Relaxed structures from a DFT study of an O vacancy holding one H in amorphous In-Ga-Zn oxide (In:Ga:Zn = 2:1:3)

They can include metastable forms and reference structures, such as a clean host or a free molecule. Learned potentials proposed many of the starting structures, and made any amorphous part.

A periodic cell (Ga12In24O90Zn36), relaxed in r2SCAN:
162
Lattice="12.6884 0 0 0 12.6884 0 0 0 12.6884" pbc="T T T"
O 4.388 5.723 0.023
Zn 8.998 10.228 0.081
O 1.45 1.865 0.311
In 6.029 2.171 0.573
Ga 1.183 3.664 0.586
O 12.324 12.244 0.558
O 6.97 12.684 0.576
O 2.177 9.505 0.745
O 12.038 3.853 0.756
O 4.113 11.97 0.773
Zn 8.446 3.932 0.857
O 5.661 9.096 0.905
O 12.09 9.636 0.858
Zn 11.007 5.487 0.991
O 8.852 8.429 1.003
In 0.637 8.001 1.345
O 9.597 11.529 1.335
In 8.819 0.807 1.473
Zn 3.924 8.605 1.52
Ga 3.49 5.551 1.635
O 10.844 1.48 1.745
O 4.375 2.46 1.717
O 6.844 6.369 1.658
Ga 11.342 11.101 1.799
In 5.853 11.153 1.762
In 0.452 0.884 1.972
O 7.459 2.452 2.045
O 2.206 4.311 1.97
O 2.689 7.182 2.011
Zn 7.165 8.397 2.035
Zn 2.781 10.957 2.019
Zn 3.803 0.729 2.127
O 11.686 6.863 2.094
O 9.669 4.46 2.174
Zn 10.256 8.259 2.296
O 7.292 10.182 2.921
O 2.205 12.631 2.86
In 11.056 3.123 2.985
O 4.171 9.96 2.961
O 4.593 5.216 3.122
O 10.648 9.935 3.238
O 0.323 2.486 3.348
O 12.242 12.01 3.3
O 5.359 12.653 3.296
Ga 6.257 5.949 3.357
Zn 6.698 1.419 3.518
Zn 4.256 3.299 3.451
O 8.367 0.411 3.635
O 0.591 8.345 3.591
Zn 1.426 4.045 3.737
Zn 9.199 5.359 3.779
In 8.912 11.055 3.889
O 9.716 7.245 3.978
Zn 2.242 7.296 4.019
O 6.498 7.675 4.089
In 11.875 6.771 4.336
O 11.015 4.773 4.425
Zn 5.027 8.945 4.381
In 12.545 10.141 4.384
O 7.444 5.112 4.482
O 1.126 5.766 4.489
O 5.621 2.528 4.677
Zn 11.637 0.527 4.804
O 2.732 2.952 4.821
Zn 2.123 12.453 4.857
O 10.572 2.211 4.967
O 3.659 7.714 5.234
O 1.742 10.6 5.15
In 8.26 7.883 5.3
In 5.295 11.982 5.262
Zn 8.947 1.057 5.488
O 10.131 12.137 5.453
Zn 6.888 3.717 5.646
O 8.424 9.89 5.662
O 0.613 0.687 5.875
Ga 11.142 3.714 5.935
O 3.641 0.321 6.023
O 11.441 9.392 5.974
O 4.939 10.1 5.962
Ga 1.379 2.366 6.05
In 4.279 2.459 6.319
O 0.192 3.657 6.531
Zn 0.917 5.667 6.494
O 11.933 6.609 6.45
In 2.922 9.612 6.534
O 6.953 12.323 6.46
O 7.96 2.372 6.589
O 5.258 4.349 6.745
Zn 10.124 10.604 6.658
In 4.238 6.505 6.838
O 8.672 7.047 7.108
O 1.386 8.227 7.244
O 2.575 5.417 7.343
Zn 7.464 10.626 7.258
O 10.335 4.341 7.443
O 2.528 2.32 7.516
Ga 12.435 9.021 7.464
Zn 12.526 12.678 7.679
Zn 6.885 1.051 7.782
Zn 8.751 3.447 8.021
In 10.573 6.455 8.028
O 0.152 10.768 7.978
O 11.069 1.175 8.143
O 3.822 8.28 8.067
O 5.06 1.594 8.152
In 3.224 0.374 8.334
O 5.725 6.384 8.349
O 3.107 10.941 8.34
O 9.214 11.055 8.28
Zn 2.35 4.01 8.64
Ga 5.632 4.572 8.578
O 6.815 9.341 8.57
In 7.455 7.365 8.796
O 11.502 8.2 8.815
Ga 2.213 7.794 8.88
O 1.204 0.19 9.114
Zn 9.675 0.2 9.056
O 7.188 3.874 9.126
In 4.855 9.918 9.128
In 11.703 2.914 9.195
O 7.885 0.924 9.425
Ga 1.22 10.992 9.558
O 0.99 3.213 9.716
O 4.198 4.134 9.701
O 9.151 6.607 9.744
O 9.721 3.286 9.831
O 11.815 5.266 9.805
O 2.083 6.297 9.907
Zn 4.786 2.271 10.029
O 1.462 9.055 10.033
Zn 9.08 10.267 10.012
O 5.32 11.682 10.224
O 3.337 1.117 10.474
Zn 10.045 5.015 10.594
In 7.914 2.701 10.741
O 4.404 8.798 10.833
In 11.995 8.795 10.773
O 12.336 10.867 10.763
In 1.318 1.475 10.877
Ga 0.549 5.785 10.876
O 9.451 12.075 10.938
O 11.866 1.537 11.048
Zn 3.396 5.336 11.075
In 7.143 12.309 11.086
O 2.211 11.32 11.244
O 6.114 1.674 11.279
O 9.979 9.085 11.255
O 6.877 7.087 11.444
O 7.541 10.205 11.444
Zn 2.807 9.431 11.534
Zn 3.94 12.216 11.524
Zn 11.271 12.375 11.46
Zn 6.085 8.934 11.717
In 8.924 7.387 11.835
O 1.696 4.803 11.956
O 0.014 7.214 11.989
O 6.864 4.102 12.39
O 9.6 5.508 12.368
O 9.054 2.279 12.481
Zn 0.746 10.844 12.51
Zn 11.028 2.35 12.592
Ga 6.247 5.828 12.664

A periodic cell (Ga12HIn24O89Zn36, charge +1), relaxed in r2SCAN:
162
Lattice="12.6884 0 0 0 12.6884 0 0 0 12.6884" pbc="T T T"
O 4.379 5.512 0.015
Ga 6.174 6.044 0.048
Zn 8.911 10.281 0.146
O 1.441 1.788 0.276
In 6.063 2.426 0.589
Ga 1.204 3.594 0.56
O 12.203 12.209 0.563
O 2.188 9.421 0.701
O 4.155 11.933 0.726
O 6.972 0.321 0.754
O 12.073 3.835 0.753
O 5.615 7.884 0.828
O 12.07 9.606 0.838
Zn 8.33 4.224 0.976
Zn 11.056 5.475 1.006
O 8.825 8.417 1.015
In 0.626 7.96 1.376
Zn 3.877 8.386 1.408
In 8.835 0.983 1.603
Ga 3.486 5.434 1.617
In 6.001 11.262 1.642
O 9.485 11.561 1.576
O 7.179 5.917 1.666
O 10.883 1.492 1.763
O 4.406 2.441 1.778
Ga 11.266 11.067 1.832
Zn 2.881 10.882 1.946
In 0.453 0.825 1.95
O 2.204 4.198 1.98
O 2.587 7.029 1.978
Zn 7.146 8.341 2.027
Zn 3.834 0.698 2.1
O 11.681 6.855 2.136
O 7.448 2.663 2.15
O 9.757 4.462 2.205
Zn 10.198 8.18 2.338
O 4.369 9.825 2.622
O 2.233 12.539 2.787
O 7.183 10.123 2.938
In 11.132 3.14 2.992
O 4.633 5.192 3.097
O 10.65 9.862 3.241
Ga 6.354 5.819 3.311
O 12.258 11.955 3.279
O 5.352 12.607 3.288
Zn 6.611 1.46 3.449
O 0.356 2.397 3.375
Zn 4.254 3.287 3.511
O 0.644 8.288 3.619
O 8.269 0.44 3.683
Zn 1.434 3.979 3.752
Zn 9.227 5.298 3.829
In 8.876 11.057 3.805
O 6.585 7.599 3.943
Zn 2.267 7.122 3.965
O 9.726 7.198 4.04
Zn 5.199 8.965 4.159
In 12.559 10.094 4.35
In 11.883 6.758 4.38
O 11.065 4.753 4.478
O 1.114 5.683 4.546
O 7.479 5.102 4.589
Zn 11.658 0.523 4.741
O 5.616 2.502 4.74
Zn 2.173 12.416 4.791
O 2.751 2.945 4.88
O 10.587 2.195 4.958
O 3.721 7.588 5.148
O 1.768 10.563 5.102
In 8.245 7.865 5.313
In 5.383 11.969 5.274
Zn 8.948 1.075 5.448
O 10.13 12.141 5.364
O 8.411 9.897 5.649
Zn 6.894 3.677 5.69
O 4.911 10.033 5.745
O 0.65 0.643 5.814
O 11.443 9.347 5.934
O 3.671 0.257 5.987
Ga 11.159 3.664 5.962
Ga 1.403 2.319 6.074
In 2.956 9.331 6.221
In 4.305 2.378 6.381
Zn 0.881 5.615 6.549
O 11.931 6.635 6.51
Zn 10.147 10.612 6.543
O 7.995 2.338 6.641
O 0.199 3.589 6.613
O 6.955 12.276 6.58
O 5.231 4.316 6.784
In 4.231 6.416 6.833
O 8.589 7.129 7.179
O 1.367 8.211 7.221
Zn 7.554 10.593 7.339
O 2.533 5.425 7.441
Ga 12.402 8.971 7.442
O 2.55 2.191 7.544
O 10.354 4.352 7.451
Zn 12.562 12.679 7.566
Zn 6.95 1.063 7.856
O 0.089 10.751 7.928
O 11.154 1.249 8.044
Zn 8.761 3.498 8.039
In 10.493 6.491 8.02
O 3.784 8.356 7.997
O 5.097 1.487 8.225
O 9.382 11.169 8.241
In 3.264 0.14 8.275
O 5.672 6.396 8.384
Zn 2.372 3.896 8.614
Ga 5.63 4.581 8.608
Zn 9.634 0.399 8.734
O 6.79 9.416 8.668
O 11.432 8.252 8.838
In 7.386 7.408 8.926
Ga 2.197 7.841 8.862
In 4.791 10.095 8.931
O 1.206 0.091 9.055
In 11.723 2.993 9.147
O 7.181 3.845 9.099
O 7.985 0.894 9.538
Ga 0.85 11.008 9.64
O 1.006 3.149 9.715
O 4.175 4.092 9.681
O 9.155 6.568 9.748
H 5.449 12.569 9.715
O 9.74 3.301 9.84
O 11.868 5.264 9.8
Zn 9.768 10.458 9.929
O 2.13 6.44 10.019
O 1.372 9.136 9.992
Zn 4.747 2.255 10.064
O 5.498 11.835 10.349
O 3.321 1.033 10.442
Zn 10.099 5.027 10.612
O 11.968 10.834 10.687
In 1.281 1.392 10.841
In 7.912 2.83 10.808
O 4.395 9.178 10.779
Ga 0.589 5.771 10.882
In 11.911 8.683 10.851
O 11.817 1.507 11.034
Zn 3.4 5.276 11.057
O 9.85 9.085 11.249
O 6.123 1.743 11.308
O 6.867 7.171 11.286
O 1.959 11.395 11.282
O 9.303 11.789 11.367
In 7.277 12.43 11.393
Zn 2.703 9.483 11.476
Zn 3.795 12.238 11.583
Zn 11.107 12.473 11.579
In 8.884 7.358 11.846
Zn 5.954 8.923 11.831
O 1.705 4.746 11.934
O 12.68 7.159 12.024
O 6.876 4.245 12.28
O 9.657 5.534 12.382
O 9.042 2.32 12.526
O 6.946 10.465 12.456
Zn 10.989 2.413 12.583
Zn 0.63 10.801 12.566

A periodic cell (Ga12HIn24O89Zn36, charge +1), relaxed in HSE06:
162
Lattice="12.6884 0 0 0 12.6884 0 0 0 12.6884" pbc="T T T"
O 4.391 5.511 0.017
Ga 6.181 6.048 0.038
Zn 8.903 10.285 0.17
O 1.458 1.781 0.304
In 6.078 2.431 0.579
Ga 1.217 3.585 0.576
O 12.223 12.216 0.595
O 2.183 9.406 0.7
O 4.182 11.907 0.74
O 6.982 0.318 0.753
O 12.091 3.832 0.775
O 5.614 7.883 0.806
O 12.072 9.62 0.912
Zn 8.33 4.229 0.968
Zn 11.046 5.469 0.981
O 8.84 8.411 0.989
In 0.622 7.97 1.373
Zn 3.877 8.373 1.401
In 8.831 0.992 1.601
Ga 3.487 5.434 1.61
In 6.021 11.261 1.645
O 9.507 11.582 1.566
O 7.18 5.928 1.653
O 10.865 1.492 1.789
O 4.453 2.404 1.796
Zn 2.904 10.864 1.949
Ga 11.277 11.09 1.865
In 0.478 0.815 1.974
O 2.24 4.171 1.988
O 2.581 7.02 1.973
Zn 7.149 8.342 1.997
Zn 3.854 0.668 2.109
O 7.453 2.654 2.131
O 11.685 6.857 2.109
O 9.763 4.459 2.185
Zn 10.223 8.212 2.318
O 4.374 9.792 2.627
O 2.244 12.52 2.798
O 7.231 10.127 2.889
In 11.132 3.142 2.992
O 4.642 5.198 3.081
Ga 6.36 5.819 3.295
O 10.631 9.888 3.265
O 12.272 11.955 3.309
O 5.365 12.574 3.309
Zn 6.588 1.458 3.432
O 0.348 2.39 3.364
Zn 4.247 3.298 3.503
O 0.631 8.289 3.613
O 8.262 0.455 3.671
Zn 1.433 3.97 3.748
Zn 9.232 5.31 3.81
In 8.873 11.091 3.793
O 6.58 7.603 3.924
Zn 2.259 7.117 3.958
O 9.725 7.21 4.018
Zn 5.151 8.918 4.175
In 11.89 6.743 4.338
O 11.081 4.758 4.434
In 12.552 10.083 4.354
O 1.114 5.679 4.535
O 7.477 5.079 4.552
O 5.595 2.495 4.738
Zn 11.656 0.546 4.753
Zn 2.146 12.399 4.814
O 2.734 2.941 4.888
O 10.593 2.232 4.967
O 1.744 10.546 5.139
O 3.701 7.566 5.175
In 8.243 7.929 5.242
In 5.35 11.954 5.29
Zn 8.954 1.121 5.417
O 10.115 12.18 5.361
O 8.394 9.94 5.618
Zn 6.871 3.679 5.677
O 4.876 10.023 5.732
O 0.639 0.659 5.837
O 3.656 0.251 5.999
Ga 11.138 3.721 5.963
O 11.447 9.399 5.956
Ga 1.383 2.337 6.09
In 2.946 9.318 6.237
In 4.287 2.369 6.372
Zn 0.859 5.615 6.538
O 11.918 6.661 6.453
Zn 10.124 10.646 6.524
O 7.976 2.334 6.632
O 0.176 3.613 6.598
O 6.885 12.257 6.612
O 5.203 4.306 6.786
In 4.201 6.4 6.858
O 8.53 7.25 7.125
O 1.361 8.225 7.235
O 10.187 4.505 7.296
Zn 7.534 10.586 7.332
Ga 12.408 9.004 7.448
O 2.544 2.195 7.537
O 2.498 5.444 7.479
Zn 12.594 0.01 7.605
Zn 6.938 1.068 7.855
In 10.403 6.566 7.879
Zn 8.763 3.5 8.02
O 3.775 8.342 8.008
O 0.064 10.764 7.982
O 11.182 1.249 8.129
O 5.082 1.498 8.217
O 9.361 11.163 8.241
In 3.292 0.138 8.287
O 5.676 6.374 8.362
Zn 2.369 3.879 8.629
Ga 5.63 4.562 8.603
Zn 9.633 0.384 8.742
O 6.758 9.42 8.671
O 11.442 8.213 8.804
In 7.355 7.424 8.894
Ga 2.189 7.822 8.863
In 4.767 10.105 8.93
O 1.254 0.072 9.079
O 7.176 3.829 9.099
In 11.764 2.895 9.344
O 7.989 0.904 9.538
O 4.184 4.085 9.687
O 9.14 6.6 9.669
Ga 0.873 11.002 9.667
H 5.47 12.565 9.727
O 1.068 3.067 9.77
O 9.751 3.318 9.795
O 11.928 5.149 9.87
Zn 9.679 10.431 9.927
O 2.133 6.449 10.05
O 1.377 9.13 9.984
Zn 4.761 2.245 10.072
O 5.542 11.836 10.356
O 3.367 0.996 10.466
Zn 10.105 5.082 10.521
In 7.936 2.835 10.797
In 11.905 8.668 10.792
O 4.395 9.228 10.79
O 12.021 10.805 10.751
In 1.345 1.33 10.895
Ga 0.603 5.773 10.922
O 11.856 1.476 11.096
Zn 3.405 5.265 11.062
O 9.862 9.062 11.218
O 6.153 1.755 11.314
O 6.878 7.173 11.278
O 1.974 11.391 11.306
O 9.304 11.78 11.352
In 7.293 12.446 11.402
Zn 2.686 9.457 11.476
Zn 3.843 12.173 11.579
Zn 11.116 12.432 11.61
In 8.884 7.359 11.823
Zn 5.96 8.929 11.82
O 1.721 4.761 11.978
O 12.684 7.196 12.007
O 6.886 4.245 12.277
O 9.677 5.551 12.322
O 9.055 2.302 12.501
O 6.954 10.472 12.455
Zn 11.002 2.402 12.631
Zn 0.611 10.784 12.572

A periodic cell (Ga12HIn24O89Zn36, charge +1), relaxed in r2SCAN:
162
Lattice="12.6884 0 0 0 12.6884 0 0 0 12.6884" pbc="T T T"
O 4.369 5.523 0.02
Ga 6.18 5.995 0.067
Zn 8.879 10.32 0.125
O 1.414 1.825 0.303
O 12.163 12.216 0.549
O 6.987 0.308 0.645
In 6.069 2.398 0.552
Ga 1.198 3.635 0.579
O 2.182 9.412 0.732
O 4.146 11.935 0.709
O 12.067 3.848 0.782
O 12.075 9.611 0.843
O 5.618 7.851 0.924
Zn 8.341 4.193 0.96
Zn 11.047 5.481 1.03
O 8.79 8.453 1.065
In 0.622 7.962 1.387
Zn 3.871 8.392 1.442
In 8.816 0.96 1.555
Ga 3.492 5.452 1.631
In 6.009 11.303 1.579
O 9.478 11.551 1.584
O 4.406 2.477 1.737
O 7.191 5.85 1.665
O 10.859 1.493 1.768
Ga 11.266 11.06 1.829
In 0.398 0.846 1.929
Zn 2.887 10.887 1.918
Zn 3.799 0.738 2.008
O 2.207 4.217 1.997
O 2.58 7.034 2.009
O 7.457 2.64 2.115
Zn 7.12 8.435 2.087
O 9.75 4.46 2.219
O 11.672 6.866 2.15
Zn 10.184 8.177 2.357
O 4.351 9.837 2.659
O 2.207 12.562 2.691
In 11.115 3.135 3.005
O 7.124 10.23 3.014
O 4.633 5.212 3.114
O 5.375 12.678 3.164
Ga 6.363 5.829 3.3
O 10.655 9.863 3.252
O 12.264 11.951 3.286
Zn 6.62 1.52 3.445
O 0.345 2.397 3.386
Zn 4.254 3.295 3.485
O 0.634 8.282 3.638
O 8.243 0.437 3.689
Zn 1.43 3.974 3.765
Zn 9.227 5.303 3.832
In 8.905 11.064 3.81
O 6.58 7.615 3.94
Zn 2.255 7.132 3.994
O 9.731 7.2 4.062
Zn 5.104 8.886 4.188
In 11.883 6.75 4.401
In 12.559 10.086 4.36
O 11.061 4.749 4.493
O 7.482 5.139 4.606
O 1.117 5.678 4.56
Zn 2.077 12.409 4.634
O 5.617 2.547 4.729
Zn 11.651 0.514 4.76
O 2.76 2.915 4.869
O 10.583 2.185 4.966
In 5.642 11.82 5.008
O 1.777 10.572 5.095
O 3.698 7.62 5.197
In 8.236 7.829 5.34
Zn 8.934 1.076 5.449
O 10.121 12.133 5.367
O 3.814 0.208 5.611
Zn 6.904 3.703 5.699
O 8.419 9.867 5.652
O 4.935 10.05 5.743
O 0.672 0.617 5.797
Ga 11.168 3.65 5.968
O 11.477 9.357 5.969
Ga 1.412 2.296 6.067
In 2.967 9.405 6.28
In 4.319 2.41 6.374
H 3.651 12.372 6.423
O 11.949 6.624 6.531
Zn 10.152 10.597 6.546
O 6.969 12.245 6.534
O 7.977 2.339 6.639
O 0.213 3.568 6.605
Zn 0.893 5.608 6.567
O 5.248 4.358 6.779
In 4.224 6.422 6.849
O 8.604 7.066 7.193
O 1.404 8.213 7.257
Zn 7.567 10.579 7.337
O 2.56 5.366 7.408
O 2.571 2.112 7.516
O 10.382 4.322 7.474
Ga 12.441 8.996 7.48
Zn 12.629 0.011 7.599
Zn 6.902 1.009 7.839
O 11.171 1.243 8.02
Zn 8.751 3.494 8.031
O 0.166 10.769 7.95
In 10.533 6.483 8.059
O 3.807 8.501 8.059
O 5.096 1.571 8.171
O 9.386 11.163 8.236
O 5.639 6.427 8.416
In 3.324 0.141 8.623
Zn 2.391 3.848 8.599
Ga 5.627 4.593 8.613
Zn 9.642 0.398 8.696
O 6.898 9.384 8.712
In 7.416 7.347 8.945
Ga 2.229 7.908 8.919
O 11.433 8.281 8.851
In 11.705 3.007 9.111
O 7.206 3.924 9.115
In 4.938 10.012 9.143
O 1.146 0.141 9.181
O 7.986 0.898 9.477
O 0.983 3.171 9.686
O 4.171 4.094 9.675
Ga 0.848 11.032 9.69
O 9.74 3.311 9.839
O 11.854 5.3 9.792
O 9.184 6.589 9.786
Zn 9.684 10.437 9.933
Zn 4.783 2.256 10.045
O 2.138 6.443 9.993
O 1.352 9.147 10.038
O 5.327 11.763 10.266
O 3.295 1.139 10.56
Zn 10.094 5.027 10.635
O 11.961 10.844 10.722
In 7.922 2.807 10.787
In 1.229 1.463 10.892
Ga 0.591 5.795 10.864
In 11.89 8.699 10.873
O 4.355 8.949 10.851
O 11.77 1.526 11.049
Zn 3.4 5.287 11.053
In 7.116 12.368 11.225
O 6.137 1.727 11.265
O 6.867 7.137 11.331
O 9.827 9.096 11.279
O 1.997 11.371 11.306
O 9.219 11.796 11.337
Zn 2.701 9.475 11.517
Zn 3.856 12.207 11.539
Zn 11.044 12.478 11.553
O 1.692 4.751 11.919
In 8.872 7.37 11.902
Zn 5.927 8.851 11.916
O 12.681 7.168 12.027
O 6.86 4.215 12.261
O 9.657 5.544 12.402
O 9.043 2.371 12.532
O 6.911 10.418 12.456
Zn 10.981 2.442 12.591
Zn 0.62 10.826 12.565

A periodic cell (Ga12HIn24O89Zn36, charge +1), relaxed in HSE06:
162
Lattice="12.6884 0 0 0 12.6884 0 0 0 12.6884" pbc="T T T"
O 4.374 5.522 0.023
Ga 6.184 5.996 0.067
Zn 8.877 10.323 0.144
O 1.402 1.836 0.295
In 6.079 2.399 0.556
Ga 1.194 3.643 0.572
O 12.177 12.222 0.571
O 6.993 0.302 0.654
O 2.183 9.394 0.729
O 4.178 11.921 0.722
O 12.07 3.851 0.782
O 5.618 7.844 0.913
O 12.087 9.627 0.918
Zn 8.341 4.191 0.959
Zn 11.036 5.476 1.023
O 8.816 8.445 1.042
In 0.624 7.969 1.387
Zn 3.873 8.379 1.446
In 8.816 0.966 1.555
Ga 3.498 5.449 1.63
In 6.029 11.294 1.589
O 9.498 11.567 1.579
O 7.191 5.859 1.664
O 10.851 1.495 1.778
O 4.446 2.442 1.766
In 0.411 0.849 1.926
Zn 2.909 10.872 1.907
Ga 11.277 11.082 1.86
Zn 3.823 0.707 2.028
O 2.226 4.202 1.98
O 2.578 7.024 2.008
O 7.458 2.628 2.109
O 11.684 6.865 2.133
Zn 7.137 8.41 2.059
O 9.757 4.449 2.211
Zn 10.217 8.206 2.343
O 4.358 9.815 2.663
O 2.206 12.549 2.68
In 11.114 3.129 3.007
O 7.168 10.205 2.962
O 4.644 5.208 3.105
O 5.388 12.638 3.195
Ga 6.37 5.827 3.299
O 10.638 9.886 3.276
O 12.282 11.95 3.31
Zn 6.608 1.505 3.432
O 0.34 2.394 3.363
Zn 4.267 3.296 3.495
O 0.621 8.274 3.64
O 8.248 0.444 3.677
Zn 1.441 3.962 3.746
Zn 9.228 5.307 3.819
In 8.891 11.082 3.801
O 6.598 7.608 3.945
Zn 2.253 7.128 3.991
O 9.742 7.202 4.041
Zn 5.122 8.882 4.191
In 11.891 6.725 4.373
In 12.549 10.066 4.362
O 11.059 4.742 4.477
O 1.117 5.669 4.537
O 7.481 5.104 4.579
Zn 2.025 12.384 4.621
O 5.605 2.512 4.748
Zn 11.645 0.517 4.767
O 2.759 2.918 4.872
O 10.593 2.201 4.968
O 1.754 10.553 5.119
In 5.571 11.851 5.064
O 3.697 7.605 5.21
In 8.265 7.862 5.304
Zn 8.941 1.106 5.426
O 10.101 12.151 5.362
O 3.751 0.208 5.621
O 8.406 9.886 5.635
Zn 6.886 3.692 5.694
O 4.912 10.05 5.729
O 0.661 0.625 5.81
Ga 11.17 3.67 5.969
O 11.483 9.395 5.99
Ga 1.414 2.296 6.066
In 2.968 9.389 6.274
In 4.304 2.417 6.385
H 3.563 12.382 6.425
Zn 0.891 5.593 6.54
O 11.941 6.611 6.491
Zn 10.133 10.617 6.532
O 7.977 2.339 6.64
O 0.221 3.578 6.567
O 6.908 12.242 6.562
O 5.231 4.353 6.781
In 4.215 6.42 6.861
O 8.607 7.104 7.152
O 1.4 8.238 7.258
Zn 7.55 10.58 7.324
O 2.548 5.394 7.426
O 2.566 2.124 7.514
O 10.366 4.346 7.459
Ga 12.452 9.039 7.489
Zn 12.649 0.036 7.634
Zn 6.894 1.024 7.852
Zn 8.755 3.49 8.035
In 10.524 6.499 8.005
O 0.148 10.793 7.997
O 11.172 1.248 8.063
O 3.804 8.5 8.057
O 5.081 1.58 8.175
O 9.363 11.158 8.235
O 5.663 6.416 8.383
Zn 2.383 3.851 8.599
Ga 5.627 4.588 8.609
In 3.351 0.132 8.653
Zn 9.637 0.383 8.712
O 6.88 9.382 8.706
O 11.447 8.263 8.823
In 7.419 7.359 8.896
Ga 2.227 7.907 8.907
O 7.193 3.901 9.115
In 4.929 10.022 9.148
O 1.172 0.139 9.209
In 11.693 2.981 9.18
O 7.984 0.908 9.49
O 0.976 3.149 9.683
O 4.174 4.101 9.675
O 9.174 6.61 9.735
Ga 0.874 11.035 9.717
O 9.732 3.329 9.845
O 11.869 5.293 9.806
Zn 9.587 10.413 9.931
O 2.138 6.461 10.002
O 1.359 9.147 10.022
Zn 4.783 2.26 10.059
O 5.352 11.759 10.28
O 3.303 1.134 10.576
Zn 10.094 5.066 10.6
In 7.923 2.808 10.792
In 11.886 8.698 10.822
O 4.364 8.969 10.849
O 12.016 10.826 10.782
In 1.24 1.466 10.896
Ga 0.591 5.82 10.87
O 11.774 1.515 11.064
Zn 3.395 5.293 11.056
In 7.117 12.377 11.244
O 6.145 1.735 11.28
O 6.879 7.131 11.336
O 9.837 9.079 11.251
O 2.022 11.35 11.323
O 9.215 11.79 11.325
Zn 2.693 9.448 11.512
Zn 3.868 12.193 11.55
Zn 11.057 12.451 11.568
O 1.681 4.763 11.917
In 8.87 7.375 11.884
Zn 5.936 8.847 11.912
O 0.002 7.212 12.009
O 6.86 4.211 12.271
O 9.663 5.566 12.377
O 9.04 2.364 12.527
O 6.917 10.418 12.46
Zn 10.982 2.436 12.606
Zn 0.609 10.813 12.571

A periodic cell (Ga12HIn24O89Zn36, charge +1), relaxed in r2SCAN:
162
Lattice="12.6884 0 0 0 12.6884 0 0 0 12.6884" pbc="T T T"
O 4.386 5.491 0.039
Ga 6.199 5.936 0.092
Zn 8.847 10.319 0.072
O 1.399 1.836 0.263
Ga 1.195 3.653 0.5
O 6.994 0.287 0.64
In 6.071 2.345 0.611
O 12.128 12.233 0.55
O 12.062 3.83 0.689
O 2.156 9.475 0.745
O 4.172 12.005 0.687
O 12.014 9.616 0.861
Zn 8.367 4.135 0.962
Zn 11.064 5.45 1.016
O 5.633 7.764 0.989
O 8.828 8.438 1.002
In 0.612 7.997 1.35
In 8.839 0.939 1.547
Zn 3.884 8.398 1.463
O 9.45 11.533 1.522
Ga 3.488 5.454 1.639
In 6 11.311 1.599
O 4.385 2.461 1.745
O 7.227 5.818 1.687
O 10.873 1.489 1.764
Ga 11.239 11.082 1.831
In 0.426 0.838 1.929
O 2.184 4.23 1.939
Zn 2.898 10.945 1.918
O 2.581 7.052 1.975
Zn 3.828 0.712 2.145
O 7.481 2.605 2.144
O 11.693 6.852 2.111
Zn 7.209 8.308 2.061
O 9.775 4.435 2.204
Zn 10.232 8.203 2.308
O 4.418 9.88 2.561
O 2.174 12.575 2.72
In 11.117 3.109 3.018
O 7.143 10.131 2.954
O 4.632 5.207 3.129
O 5.444 12.685 3.234
Ga 6.362 5.833 3.311
O 10.605 9.877 3.256
O 12.24 11.94 3.289
O 0.352 2.408 3.377
Zn 6.702 1.452 3.509
Zn 4.31 3.275 3.479
O 0.628 8.305 3.605
O 8.358 0.431 3.685
Zn 1.452 3.971 3.714
Zn 9.227 5.303 3.792
In 8.866 11.051 3.837
O 6.633 7.604 3.948
Zn 2.253 7.165 3.961
O 9.753 7.195 4.007
Zn 5.497 9.237 4.073
In 11.898 6.732 4.359
In 12.507 10.079 4.371
H 3.602 11.502 4.351
O 11.048 4.746 4.481
O 1.141 5.678 4.514
O 7.495 5.123 4.598
O 5.647 2.514 4.748
Zn 11.682 0.492 4.763
O 2.797 2.914 4.836
Zn 2.203 12.291 4.852
O 10.62 2.171 4.986
O 3.692 7.586 5.182
In 8.292 7.793 5.333
In 5.196 11.987 5.258
O 1.59 10.521 5.379
O 10.147 12.113 5.417
Zn 8.993 1.063 5.484
O 8.405 9.839 5.64
Zn 6.973 3.663 5.673
O 0.718 0.636 5.8
O 5.124 9.955 5.83
Ga 1.429 2.334 6.032
Ga 11.184 3.664 5.96
O 11.434 9.311 5.981
In 3.079 9.373 6.201
O 3.691 0.262 6.413
In 4.327 2.463 6.376
Zn 0.938 5.633 6.525
O 11.98 6.612 6.486
O 0.23 3.6 6.564
In 4.271 6.278 6.645
Zn 10.146 10.571 6.593
O 6.809 12.295 6.554
O 8.01 2.332 6.663
O 5.312 4.379 6.756
O 8.657 6.998 7.172
Zn 7.455 10.598 7.202
O 1.471 8.201 7.253
O 2.586 5.422 7.408
Ga 12.493 8.977 7.434
O 2.55 2.4 7.531
O 10.406 4.29 7.488
Zn 12.624 12.649 7.545
Zn 6.866 1.037 7.857
O 0.034 10.754 8.014
O 11.177 1.164 8.063
Zn 8.748 3.51 8.054
In 10.611 6.44 8.054
O 3.743 8.935 8.198
O 9.241 11.176 8.183
O 5.148 1.827 8.279
O 5.591 6.513 8.329
In 3.311 0.591 8.459
Ga 5.613 4.653 8.613
Zn 2.314 4.008 8.694
Zn 9.623 0.338 8.752
O 11.519 8.216 8.817
In 7.468 7.214 8.906
Ga 2.265 8.01 8.922
O 7.16 9.369 8.861
O 1.328 0.072 9.028
In 11.703 2.942 9.12
O 7.234 4.088 9.149
In 5.173 9.821 9.378
O 7.954 0.942 9.49
O 0.972 3.101 9.72
O 4.171 4.223 9.714
Ga 0.874 11.032 9.679
O 9.741 3.287 9.843
O 11.888 5.29 9.763
O 9.235 6.551 9.778
Zn 9.069 10.248 9.81
O 2.147 6.517 9.968
O 1.386 9.211 10.063
O 5.22 11.769 10.09
Zn 4.764 2.432 10.176
O 3.31 1.205 10.52
Zn 10.155 4.992 10.638
In 7.908 2.825 10.793
Ga 0.576 5.898 10.845
In 11.801 8.787 10.807
O 12.067 10.873 10.81
In 1.218 1.359 10.892
O 11.761 1.421 11.009
O 4.361 8.873 11.026
Zn 3.394 5.432 11.084
O 9.721 9.093 11.177
O 9.121 11.742 11.215
In 7.045 12.401 11.201
O 6.11 1.724 11.296
O 6.874 7.078 11.347
O 2.002 11.477 11.311
Zn 2.699 9.557 11.544
Zn 3.847 12.278 11.52
Zn 10.965 12.38 11.498
O 1.676 4.845 11.894
In 8.897 7.32 11.872
O 12.629 7.262 11.97
Zn 5.979 8.77 12.041
O 6.862 4.163 12.293
O 9.66 5.498 12.391
O 6.862 10.439 12.386
O 9.054 2.332 12.514
Zn 11.007 2.37 12.568
Zn 0.593 10.849 12.57
